Relaxed surfaces of KTiW3N16Si8 (P-6m2)

Miller indices refer to the conventional cell with roughly a = 5.8 Å, c = 12.1 Å. A slab's termination, or an adsorbate's site, needn't be the most stable one. Unless it was free, the lattice is the bulk crystal's, which may come from another functional.

A (20-23) slab (5 K, 80 N, 40 Si, 5 Ti and 15 W atoms), relaxed in r2SCAN with the first 46 atoms held:
145
Lattice="5.8031 0 0 2.9016 28.436 0 0 0 26.0981" pbc="T T F"
K 2.902 28.217 11.842
N 1.458 10.967 11.926
N 4.345 10.967 11.926
N 2.902 25.191 11.916
N 5.803 25.179 11.918
Si 2.902 3.259 12.041
Si 5.803 3.304 12.062
N 1.448 8.153 12.14
N 4.355 8.153 12.14
Si 4.347 17.517 12.07
Si 7.259 17.517 12.07
N 5.803 22.374 12.136
N 2.902 22.395 12.153
N 1.444 2.365 12.475
N 4.36 2.365 12.475
N 2.902 16.593 12.477
N 5.803 16.59 12.465
W 1.447 6.225 12.905
W 4.356 6.225 12.905
W 2.902 20.44 12.911
Ti 5.803 20.442 12.907
N 2.902 4.715 12.952
N 5.803 4.74 12.963
Si 1.446 9.59 13.04
Si 4.357 9.59 13.04
N 4.349 18.955 12.968
N 7.257 18.955 12.968
Si 5.803 23.813 13.033
Si 2.902 23.851 13.064
N 2.902 9.641 14.046
N 5.803 9.629 14.049
K 2.902 12.667 13.973
N 4.36 23.852 14.057
N 7.247 23.852 14.057
Si 1.456 1.967 14.2
Si 4.347 1.967 14.2
Si 5.803 16.145 14.172
Si 2.902 16.189 14.193
N 2.902 6.845 14.284
N 5.803 6.824 14.266
N 4.349 21.039 14.271
N 7.257 21.039 14.271
N 2.902 1.043 14.607
N 5.803 1.04 14.595
N 4.345 15.251 14.606
N 7.261 15.251 14.606
Si 5.803 6.065 7.578
N 1.423 10.565 7.72
N 4.38 10.565 7.72
N 2.902 24.827 7.7
Si 4.411 20.224 7.77
Si 7.195 20.224 7.77
N 5.803 24.815 7.831
Si 2.902 5.976 7.967
N 2.902 7.637 7.97
N 2.902 19.373 8.223
N 1.452 5.146 8.256
N 4.351 5.146 8.256
N 5.803 19.286 8.312
N 4.368 21.802 8.488
N 7.238 21.802 8.488
N 5.803 7.57 8.558
Si 1.447 12.088 8.593
Si 4.356 12.088 8.593
Si 5.803 26.433 8.556
W 1.527 9.043 8.652
W 4.276 9.043 8.652
Ti 2.902 23.244 8.664
W 5.803 23.272 8.737
Si 2.902 26.004 8.822
N 2.902 12.149 9.661
N 5.803 12.181 9.687
N 4.335 26.434 9.709
N 7.272 26.434 9.709
K 5.803 15.151 9.781
Si 1.445 4.612 9.918
Si 4.358 4.612 9.918
Si 2.902 18.81 9.886
N 5.803 9.499 10.041
Si 5.803 18.829 9.971
N 2.902 9.454 10.064
N 4.366 23.721 10.067
N 7.24 23.721 10.067
N 2.902 3.737 10.361
N 5.803 3.729 10.357
N 4.35 17.918 10.355
N 7.256 17.918 10.355
N 1.446 6.092 10.816
N 4.357 6.092 10.816
Ti 2.902 7.55 10.847
W 5.803 7.554 10.758
N 2.902 20.273 10.813
N 5.803 20.299 10.834
W 4.344 21.765 10.75
W 7.262 21.765 10.75
Si 2.902 10.958 10.924
Si 5.803 10.979 10.938
Si 4.368 25.189 10.945
Si 7.239 25.189 10.945
W 2.902 4.923 15.034
W 4.335 19.156 15.047
W 7.271 19.156 15.047
N 1.43 3.412 15.134
N 4.373 3.412 15.134
Ti 5.803 4.967 15.058
N 5.803 17.633 15.06
N 2.902 17.659 15.073
Si 2.902 8.32 15.246
Si 5.803 8.287 15.214
Si 4.352 22.506 15.227
Si 7.254 22.506 15.227
Si 5.803 0.047 16.06
N 1.443 8.296 16.138
N 4.36 8.296 16.138
N 2.902 22.504 16.141
N 5.803 22.515 16.149
Si 2.902 0.489 16.321
Si 4.355 14.726 16.387
Si 7.252 14.726 16.387
N 2.902 19.686 16.435
N 1.505 5.425 16.525
N 4.298 5.425 16.525
N 5.803 19.654 16.495
N 4.379 28.079 16.598
N 7.227 28.079 16.598
N 2.902 14.004 16.661
N 5.803 14.03 16.736
Ti 2.902 17.689 17.039
W 5.803 17.671 17.01
K 5.803 25.616 16.977
W 1.548 3.543 17.122
W 4.255 3.543 17.122
N 2.902 2.106 17.15
N 4.383 16.493 17.234
N 7.224 16.493 17.234
Si 1.452 7.007 17.49
Si 4.351 7.007 17.49
Si 2.902 21.218 17.463
Si 5.803 21.221 17.482
N 5.803 3.237 18.143
N 2.902 7.149 18.259
N 5.803 7.163 18.253
K 5.803 9.918 18.318
N 4.349 21.236 18.256
N 7.257 21.236 18.256
